Relaxed structures: P-3m1 SnS2(0001) on P63/mmc InSe(0001)

4 cells of SnS2(0001) on 3 of InSe(0001), with [2-1-10] along [1-100]; the film is strained by −4.9% and −4.9% in the plane and +4.6% along its normal. The learned potential PET-MAD placed the film on the substrate, for up to three pairs of terminations. DFT then relaxed up to 6 Å on each side of the interface, with the rest of the substrate held and the rest of the film rigid, and the same atoms of each slab alone.

The interface (18 In, 32 S, 18 Se and 16 Sn atoms), relaxed in r2SCAN+rVV10:
84
Lattice="0 6.9726 0 -6.0385 -3.4863 0 0 0 60.48" pbc="T T F"
Se -6.032 -1.156 6.623
Se -2.006 -1.156 6.623
Se -4.019 2.33 6.623
In -4.02 -2.317 7.892
In -6.033 1.17 7.892
In -2.007 1.17 7.892
In -4.026 -2.324 10.69
In -2.013 1.162 10.69
In 0 4.648 10.69
Se -2.013 -1.162 11.957
Se -4.026 2.324 11.957
Se 0 2.324 11.957
Se -4.026 -2.324 15.086
Se -2.013 1.162 15.086
Se 0 4.648 15.086
In -2.013 -1.162 16.354
In -4.026 2.324 16.354
In 0 2.324 16.354
In -2.013 -1.162 19.145
In -4.026 2.324 19.145
In 0 2.324 19.145
Se -4.026 -2.324 20.413
Se -2.013 1.162 20.413
Se 0 4.648 20.413
Se -2.013 -1.162 23.542
Se -4.026 2.324 23.542
Se 0 2.324 23.542
In -4.026 -2.323 24.804
In -2.013 1.16 24.803
In 0 4.649 24.805
In -4.029 -2.321 27.588
In -2.013 1.153 27.585
In -0.002 4.648 27.591
Se -4.018 2.326 28.844
Se -0.01 2.323 28.851
Se -2.015 5.804 28.859
S -4.946 -1.589 32.225
S -1.934 0.175 32.222
S -4.973 1.898 32.228
S -1.937 3.645 32.214
Sn -2.941 -1.581 33.742
Sn -5.965 0.158 33.749
Sn -2.947 1.906 33.744
Sn -5.963 -3.325 33.755
S -3.949 0.161 35.269
S -0.932 1.907 35.274
S -3.947 3.646 35.272
S -0.937 5.389 35.273
S -4.966 -1.584 38.322
S -1.947 0.159 38.322
S -4.966 1.902 38.322
S -1.947 3.646 38.322
Sn -5.973 -3.327 39.852
Sn -2.954 -1.584 39.852
Sn -5.973 0.159 39.852
Sn -2.954 1.902 39.852
S -3.962 0.158 41.38
S -0.943 1.901 41.38
S -3.962 3.644 41.38
S -0.943 5.387 41.38
S -4.966 -1.584 44.526
S -1.947 0.159 44.526
S -4.966 1.902 44.526
S -1.947 3.646 44.526
Sn -5.973 -3.327 46.056
Sn -2.954 -1.584 46.056
Sn -5.973 0.159 46.056
Sn -2.954 1.902 46.056
S -3.962 0.158 47.584
S -0.943 1.901 47.584
S -3.962 3.644 47.584
S -0.943 5.387 47.584
S -4.967 -1.592 50.735
S -1.948 0.151 50.735
S -4.967 1.894 50.735
S -1.948 3.637 50.735
Sn -5.973 -3.335 52.264
Sn -2.953 -1.592 52.264
Sn -5.973 0.151 52.264
Sn -2.953 1.894 52.264
S -3.961 0.149 53.792
S -0.942 1.893 53.792
S -3.961 3.636 53.792
S -0.942 5.379 53.792

The strained slab of P-3m1 SnS2(0001) alone (32 S and 16 Sn atoms), relaxed in r2SCAN+rVV10:
48
Lattice="0 6.9726 0 -6.0385 -3.4863 0 0 0 35.84" pbc="T T F"
S -4.953 -1.576 7.08
S -1.933 0.167 7.081
S -4.952 1.911 7.081
S -1.933 3.654 7.08
Sn -5.958 -3.318 8.609
Sn -2.939 -1.576 8.608
Sn -5.957 0.168 8.608
Sn -2.938 1.911 8.608
S -3.947 0.165 10.137
S -0.928 1.909 10.137
S -3.947 3.652 10.137
S -0.928 5.395 10.136
S -4.953 -1.578 13.29
S -1.934 0.166 13.29
S -4.953 1.909 13.29
S -1.934 3.652 13.29
Sn -5.96 -3.321 14.82
Sn -2.941 -1.578 14.82
Sn -5.96 0.166 14.82
Sn -2.941 1.909 14.82
S -3.949 0.164 16.348
S -0.93 1.907 16.348
S -3.949 3.651 16.348
S -0.93 5.394 16.348
S -4.953 -1.578 19.494
S -1.934 0.166 19.494
S -4.953 1.909 19.494
S -1.934 3.652 19.494
Sn -5.96 -3.321 21.024
Sn -2.941 -1.578 21.024
Sn -5.96 0.166 21.024
Sn -2.941 1.909 21.024
S -3.949 0.164 22.552
S -0.93 1.907 22.552
S -3.949 3.651 22.552
S -0.93 5.394 22.552
S -4.954 -1.586 25.703
S -1.935 0.157 25.703
S -4.954 1.9 25.703
S -1.935 3.643 25.703
Sn -5.959 -3.329 27.232
Sn -2.94 -1.586 27.232
Sn -5.959 0.157 27.232
Sn -2.94 1.9 27.232
S -3.948 0.156 28.76
S -0.929 1.899 28.76
S -3.948 3.642 28.76
S -0.929 5.385 28.76
